Relaxed structures from a DFT study of Pt(MeCp)(CH3)3 adsorbed on Pt(111)

They can include metastable forms and reference structures, such as a clean host or a free molecule. Learned potentials proposed many of the starting structures, and made any amorphous part.

A slab (C9H16Pt101), relaxed in rev-vdW-DF2 with the first 50 atoms held:
126
Lattice="13.9799 0 0 -6.99 12.107 0 0 0 27.5" pbc="T T F"
Pt 0 0 6
Pt 2.796 0 6
Pt 5.592 0 6
Pt 8.388 0 6
Pt 11.184 0 6
Pt -1.398 2.421 6
Pt 1.398 2.421 6
Pt 4.194 2.421 6
Pt 6.99 2.421 6
Pt 9.786 2.421 6
Pt -2.796 4.843 6
Pt 0 4.843 6
Pt 2.796 4.843 6
Pt 5.592 4.843 6
Pt 8.388 4.843 6
Pt -4.194 7.264 6
Pt -1.398 7.264 6
Pt 1.398 7.264 6
Pt 4.194 7.264 6
Pt 6.99 7.264 6
Pt -5.592 9.686 6
Pt -2.796 9.686 6
Pt 0 9.686 6
Pt 2.796 9.686 6
Pt 5.592 9.686 6
Pt 0 1.614 8.283
Pt 2.796 1.614 8.283
Pt 5.592 1.614 8.283
Pt 8.388 1.614 8.283
Pt 11.184 1.614 8.283
Pt -1.398 4.036 8.283
Pt 1.398 4.036 8.283
Pt 4.194 4.036 8.283
Pt 6.99 4.036 8.283
Pt 9.786 4.036 8.283
Pt -2.796 6.457 8.283
Pt 0 6.457 8.283
Pt 2.796 6.457 8.283
Pt 5.592 6.457 8.283
Pt 8.388 6.457 8.283
Pt -4.194 8.878 8.283
Pt -1.398 8.878 8.283
Pt 1.398 8.878 8.283
Pt 4.194 8.878 8.283
Pt 6.99 8.878 8.283
Pt -5.592 11.3 8.283
Pt -2.796 11.3 8.283
Pt 0 11.3 8.283
Pt 2.796 11.3 8.283
Pt 5.592 11.3 8.283
Pt 1.398 0.807 10.535
Pt 9.798 0.805 10.537
Pt 12.587 0.81 10.539
Pt 0.006 3.234 10.534
Pt 11.186 3.232 10.535
Pt 1.4 5.643 10.535
Pt 4.196 5.639 10.536
Pt 6.994 5.638 10.536
Pt 9.792 5.643 10.534
Pt -1.395 5.657 10.543
Pt -2.785 8.081 10.539
Pt -0.003 8.082 10.539
Pt 2.796 8.061 10.54
Pt 5.596 8.061 10.541
Pt 8.397 8.061 10.541
Pt -4.189 10.487 10.534
Pt 1.405 10.485 10.535
Pt 4.203 10.485 10.541
Pt 6.994 10.485 10.541
Pt 4.202 0.809 10.567
Pt 6.997 0.805 10.564
Pt 2.823 3.212 10.571
Pt 5.601 3.199 10.602
Pt 8.373 3.209 10.572
Pt -1.392 10.535 10.587
Pt -1.391 2.421 12.835
Pt 1.353 2.421 12.836
Pt 9.842 2.417 12.837
Pt -2.783 4.848 12.838
Pt -0.003 4.849 12.84
Pt 5.595 4.845 12.809
Pt 2.779 4.856 12.838
Pt 8.412 4.851 12.826
Pt -4.18 7.26 12.834
Pt -1.392 7.271 12.838
Pt 1.398 7.26 12.833
Pt 4.198 7.256 12.836
Pt 6.998 7.257 12.834
Pt -2.793 9.683 12.835
Pt 0.013 9.681 12.838
Pt 2.813 9.664 12.835
Pt 5.601 9.667 12.839
Pt 8.389 9.666 12.834
Pt -4.235 12.074 12.806
Pt 1.459 12.067 12.812
Pt 4.221 12.09 12.837
Pt 6.981 12.091 12.835
Pt 4.107 2.424 12.939
Pt 5.602 0.037 12.954
Pt 7.094 2.401 12.959
C 5.607 0.942 14.88
C 6.805 1.848 15.03
C 4.419 1.873 15.006
H 3.44 1.463 15.291
H 7.608 4.736 15.26
H 7.755 1.405 15.351
H -1.396 12.078 15.419
C 4.928 3.102 15.652
C 6.334 3.078 15.705
H 4.309 3.97 15.882
C 7.221 4.191 16.145
H 8.1 3.816 16.692
H 6.682 4.917 16.771
Pt 5.327 1.679 17.371
H -3.245 11.821 17.963
H 7.671 0.997 18.202
H -1.546 11.291 18.211
H 3.295 2.911 18.361
C -2.27 12.099 18.392
C 6.923 1.659 18.66
H 7.3 2.688 18.722
C 4.339 2.871 18.704
H 4.796 3.868 18.672
H 4.615 0.149 19.474
H 6.644 1.288 19.653
H 4.396 2.45 19.714

A slab (C9H16Pt101), relaxed in rev-vdW-DF2 with the first 50 atoms held:
126
Lattice="13.9799 0 0 -6.99 12.107 0 0 0 27.5" pbc="T T F"
Pt 0 0 6
Pt 2.796 0 6
Pt 5.592 0 6
Pt 8.388 0 6
Pt 11.184 0 6
Pt -1.398 2.421 6
Pt 1.398 2.421 6
Pt 4.194 2.421 6
Pt 6.99 2.421 6
Pt 9.786 2.421 6
Pt -2.796 4.843 6
Pt 0 4.843 6
Pt 2.796 4.843 6
Pt 5.592 4.843 6
Pt 8.388 4.843 6
Pt -4.194 7.264 6
Pt -1.398 7.264 6
Pt 1.398 7.264 6
Pt 4.194 7.264 6
Pt 6.99 7.264 6
Pt -5.592 9.686 6
Pt -2.796 9.686 6
Pt 0 9.686 6
Pt 2.796 9.686 6
Pt 5.592 9.686 6
Pt 0 1.614 8.283
Pt 2.796 1.614 8.283
Pt 5.592 1.614 8.283
Pt 8.388 1.614 8.283
Pt 11.184 1.614 8.283
Pt -1.398 4.036 8.283
Pt 1.398 4.036 8.283
Pt 4.194 4.036 8.283
Pt 6.99 4.036 8.283
Pt 9.786 4.036 8.283
Pt -2.796 6.457 8.283
Pt 0 6.457 8.283
Pt 2.796 6.457 8.283
Pt 5.592 6.457 8.283
Pt 8.388 6.457 8.283
Pt -4.194 8.878 8.283
Pt -1.398 8.878 8.283
Pt 1.398 8.878 8.283
Pt 4.194 8.878 8.283
Pt 6.99 8.878 8.283
Pt -5.592 11.3 8.283
Pt -2.796 11.3 8.283
Pt 0 11.3 8.283
Pt 2.796 11.3 8.283
Pt 5.592 11.3 8.283
Pt 1.4 0.796 10.536
Pt 4.197 0.795 10.536
Pt 6.995 0.8 10.534
Pt 9.789 0.814 10.542
Pt 12.584 0.8 10.535
Pt 0 3.218 10.54
Pt 2.8 3.219 10.541
Pt 5.601 3.219 10.541
Pt 8.399 3.238 10.539
Pt 11.181 3.239 10.539
Pt -1.391 5.642 10.534
Pt 1.406 5.642 10.541
Pt 4.198 5.642 10.541
Pt 6.995 5.644 10.534
Pt 0.012 8.069 10.537
Pt 2.801 8.074 10.539
Pt 5.591 8.072 10.535
Pt 1.4 10.496 10.535
Pt 4.199 10.498 10.534
Pt 9.791 5.692 10.588
Pt -2.789 8.069 10.564
Pt 8.396 8.073 10.567
Pt -4.185 10.464 10.601
Pt -1.413 10.473 10.572
Pt 7.016 10.476 10.57
Pt 2.8 0.001 12.81
Pt 5.615 0.007 12.826
Pt 8.401 0.005 12.838
Pt 11.18 0.006 12.84
Pt 13.963 0.014 12.838
Pt 1.402 2.413 12.836
Pt 4.202 2.414 12.834
Pt 7.004 2.416 12.834
Pt 9.792 2.428 12.838
Pt 12.582 2.417 12.833
Pt -2.784 4.838 12.838
Pt 0.017 4.821 12.834
Pt 2.805 4.824 12.839
Pt 5.593 4.823 12.834
Pt 8.39 4.84 12.835
Pt -1.337 7.224 12.812
Pt 1.425 7.247 12.837
Pt 4.185 7.248 12.835
Pt 6.948 7.231 12.806
Pt 0.056 9.681 12.837
Pt 2.803 9.685 12.835
Pt 5.547 9.685 12.836
Pt 8.302 9.69 12.939
Pt -4.185 7.299 12.954
Pt -2.692 9.664 12.959
C -4.182 8.204 14.879
C -2.981 9.106 15.028
C 8.613 9.14 15.005
H -2.032 8.659 15.348
H 7.632 8.734 15.289
H -2.162 11.986 15.264
H 9.78 7.234 15.421
C -3.446 10.336 15.707
C -4.852 10.365 15.655
H -5.466 11.236 15.887
C -2.554 11.444 16.149
H -1.679 11.064 16.697
H 3.899 0.066 16.773
Pt -4.465 8.93 17.366
H 7.868 7.022 17.96
H 9.548 6.423 18.186
H -2.148 8.12 18.162
C 8.858 7.258 18.381
H 7.56 10.242 18.407
C -2.85 8.825 18.628
H -2.415 9.832 18.678
C -5.372 10.153 18.728
H -4.873 11.13 18.695
H 8.77 7.413 19.464
H -3.131 8.475 19.628
H -5.312 9.721 19.733

A slab (C9H16Pt101), relaxed in rev-vdW-DF2 with the first 50 atoms held:
126
Lattice="13.9799 0 0 -6.99 12.107 0 0 0 27.5" pbc="T T F"
Pt 0 0 6
Pt 2.796 0 6
Pt 5.592 0 6
Pt 8.388 0 6
Pt 11.184 0 6
Pt -1.398 2.421 6
Pt 1.398 2.421 6
Pt 4.194 2.421 6
Pt 6.99 2.421 6
Pt 9.786 2.421 6
Pt -2.796 4.843 6
Pt 0 4.843 6
Pt 2.796 4.843 6
Pt 5.592 4.843 6
Pt 8.388 4.843 6
Pt -4.194 7.264 6
Pt -1.398 7.264 6
Pt 1.398 7.264 6
Pt 4.194 7.264 6
Pt 6.99 7.264 6
Pt -5.592 9.686 6
Pt -2.796 9.686 6
Pt 0 9.686 6
Pt 2.796 9.686 6
Pt 5.592 9.686 6
Pt 0 1.614 8.283
Pt 2.796 1.614 8.283
Pt 5.592 1.614 8.283
Pt 8.388 1.614 8.283
Pt 11.184 1.614 8.283
Pt -1.398 4.036 8.283
Pt 1.398 4.036 8.283
Pt 4.194 4.036 8.283
Pt 6.99 4.036 8.283
Pt 9.786 4.036 8.283
Pt -2.796 6.457 8.283
Pt 0 6.457 8.283
Pt 2.796 6.457 8.283
Pt 5.592 6.457 8.283
Pt 8.388 6.457 8.283
Pt -4.194 8.878 8.283
Pt -1.398 8.878 8.283
Pt 1.398 8.878 8.283
Pt 4.194 8.878 8.283
Pt 6.99 8.878 8.283
Pt -5.592 11.3 8.283
Pt -2.796 11.3 8.283
Pt 0 11.3 8.283
Pt 2.796 11.3 8.283
Pt 5.592 11.3 8.283
Pt 4.201 0.798 10.536
Pt 7.001 0.804 10.541
Pt 9.798 0.807 10.541
Pt 12.594 0.808 10.536
Pt 5.603 3.225 10.534
Pt 8.397 3.233 10.54
Pt 11.196 3.231 10.536
Pt 6.979 5.647 10.539
Pt 9.794 5.651 10.534
Pt -2.796 8.062 10.535
Pt 0.001 8.072 10.536
Pt 2.804 8.07 10.534
Pt 5.59 8.056 10.539
Pt 8.385 8.063 10.542
Pt -4.196 10.487 10.534
Pt -1.398 10.487 10.539
Pt 1.407 10.493 10.541
Pt 4.208 10.489 10.541
Pt 7 10.49 10.536
Pt 1.405 0.83 10.569
Pt 0.027 3.24 10.601
Pt 2.8 3.224 10.566
Pt -1.369 5.637 10.574
Pt 1.401 5.643 10.566
Pt 4.161 5.623 10.588
Pt 8.41 0.001 12.839
Pt 4.256 2.388 12.811
Pt 7.017 2.416 12.835
Pt 9.797 2.419 12.834
Pt 12.587 2.409 12.809
Pt 5.602 4.832 12.838
Pt 8.393 4.843 12.831
Pt 11.169 4.849 12.831
Pt -1.416 7.3 12.839
Pt 1.408 7.317 12.808
Pt 4.2 7.262 12.835
Pt 6.989 7.253 12.838
Pt 9.782 7.261 12.84
Pt -2.79 9.678 12.835
Pt 0.01 9.701 12.835
Pt 2.814 9.694 12.834
Pt 5.604 9.674 12.835
Pt 8.392 9.668 12.839
Pt -4.161 12.056 12.835
Pt -1.37 12.091 12.836
Pt 4.207 12.101 12.836
Pt 6.995 12.076 12.832
Pt 1.453 2.335 12.939
Pt 2.767 4.822 12.955
Pt -0.032 4.925 12.959
C 1.981 4.371 14.88
C 1.773 2.876 15.006
C 0.595 4.952 15.027
H 2.619 2.235 15.292
H -2.305 4.199 15.262
H 0.501 5.996 15.348
H 2.826 4.848 15.422
C 0.455 2.7 15.654
C -0.231 3.928 15.705
H 0.015 1.729 15.887
C -1.639 4.136 16.147
H -1.755 5.084 16.695
H 11.985 3.304 16.771
Pt 1.49 3.763 17.369
H 3.972 3.333 17.971
H 3.619 5.082 18.194
H 0.978 6.163 18.169
H 1.381 1.409 18.403
C 3.258 4.061 18.389
C 0.739 5.195 18.634
H -0.181 2.27 18.69
C 0.913 2.35 18.726
H -0.346 5.044 18.682
H 3.168 3.908 19.473
H 1.184 5.134 19.633
H 1.249 2.622 19.733

A slab (C9H16Pt101), relaxed in rev-vdW-DF2 with the first 50 atoms held:
126
Lattice="13.9799 0 0 -6.99 12.107 0 0 0 27.5" pbc="T T F"
Pt 0 0 6
Pt 2.796 0 6
Pt 5.592 0 6
Pt 8.388 0 6
Pt 11.184 0 6
Pt -1.398 2.421 6
Pt 1.398 2.421 6
Pt 4.194 2.421 6
Pt 6.99 2.421 6
Pt 9.786 2.421 6
Pt -2.796 4.843 6
Pt 0 4.843 6
Pt 2.796 4.843 6
Pt 5.592 4.843 6
Pt 8.388 4.843 6
Pt -4.194 7.264 6
Pt -1.398 7.264 6
Pt 1.398 7.264 6
Pt 4.194 7.264 6
Pt 6.99 7.264 6
Pt -5.592 9.686 6
Pt -2.796 9.686 6
Pt 0 9.686 6
Pt 2.796 9.686 6
Pt 5.592 9.686 6
Pt 0 1.614 8.283
Pt 2.796 1.614 8.283
Pt 5.592 1.614 8.283
Pt 8.388 1.614 8.283
Pt 11.184 1.614 8.283
Pt -1.398 4.036 8.283
Pt 1.398 4.036 8.283
Pt 4.194 4.036 8.283
Pt 6.99 4.036 8.283
Pt 9.786 4.036 8.283
Pt -2.796 6.457 8.283
Pt 0 6.457 8.283
Pt 2.796 6.457 8.283
Pt 5.592 6.457 8.283
Pt 8.388 6.457 8.283
Pt -4.194 8.878 8.283
Pt -1.398 8.878 8.283
Pt 1.398 8.878 8.283
Pt 4.194 8.878 8.283
Pt 6.99 8.878 8.283
Pt -5.592 11.3 8.283
Pt -2.796 11.3 8.283
Pt 0 11.3 8.283
Pt 2.796 11.3 8.283
Pt 5.592 11.3 8.283
Pt 9.781 0.806 10.538
Pt 12.589 0.807 10.538
Pt 0.012 3.221 10.53
Pt 8.393 3.224 10.529
Pt 11.191 3.225 10.54
Pt -1.391 5.646 10.539
Pt 1.402 5.642 10.536
Pt 4.199 5.648 10.543
Pt 6.998 5.645 10.538
Pt 9.797 5.643 10.54
Pt -2.789 8.069 10.528
Pt -0.001 8.076 10.538
Pt 2.797 8.069 10.541
Pt 5.597 8.069 10.542
Pt 8.397 8.064 10.537
Pt 1.398 10.492 10.544
Pt 4.196 10.493 10.541
Pt 6.992 10.488 10.543
Pt 1.421 0.788 10.574
Pt 4.189 0.812 10.577
Pt 6.97 0.795 10.572
Pt 2.822 3.215 10.581
Pt 5.589 3.221 10.558
Pt -4.189 10.497 10.555
Pt -1.397 10.517 10.572
Pt -1.394 2.419 12.838
Pt 1.387 2.425 12.816
Pt 7.046 2.444 12.812
Pt 9.806 2.418 12.834
Pt -2.781 4.835 12.839
Pt 0.006 4.84 12.837
Pt 8.411 4.848 12.837
Pt 2.796 4.868 12.835
Pt 5.621 4.873 12.835
Pt -1.384 7.249 12.833
Pt 9.794 7.243 12.836
Pt 1.402 7.265 12.834
Pt 4.197 7.272 12.839
Pt 6.994 7.261 12.835
Pt -2.787 9.629 12.809
Pt 8.374 9.645 12.831
Pt 0.006 9.68 12.837
Pt 2.795 9.686 12.835
Pt 5.586 9.68 12.838
Pt 1.405 12.105 12.838
Pt 4.194 12.103 12.835
Pt 6.963 12.096 12.838
Pt -4.243 12.053 12.932
Pt 5.554 0.024 12.952
Pt 4.237 2.487 12.957
C 4.778 0.472 14.881
C 4.59 1.963 15.028
C -3.613 12.017 15.001
H 5.449 2.566 15.347
H 2.503 4.105 15.268
H -3.751 10.962 15.279
H -1.38 12.083 15.425
C 2.567 0.963 15.653
C 3.292 2.168 15.709
H 1.506 0.862 15.882
C 2.773 3.492 16.152
H 3.536 4.061 16.707
H 1.871 3.388 16.772
Pt 3.998 0.58 17.368
H -2.142 10.312 17.949
H 5.837 2.19 18.197
H -0.797 11.479 18.192
C -1.864 11.287 18.379
H -5.109 11.628 18.379
C 4.87 1.926 18.648
C 2.476 0.381 18.716
H 1.876 1.3 18.693
H 4.21 2.802 18.693
H -2.047 11.278 19.462
H 5.02 1.503 19.647
H 2.873 0.204 19.722
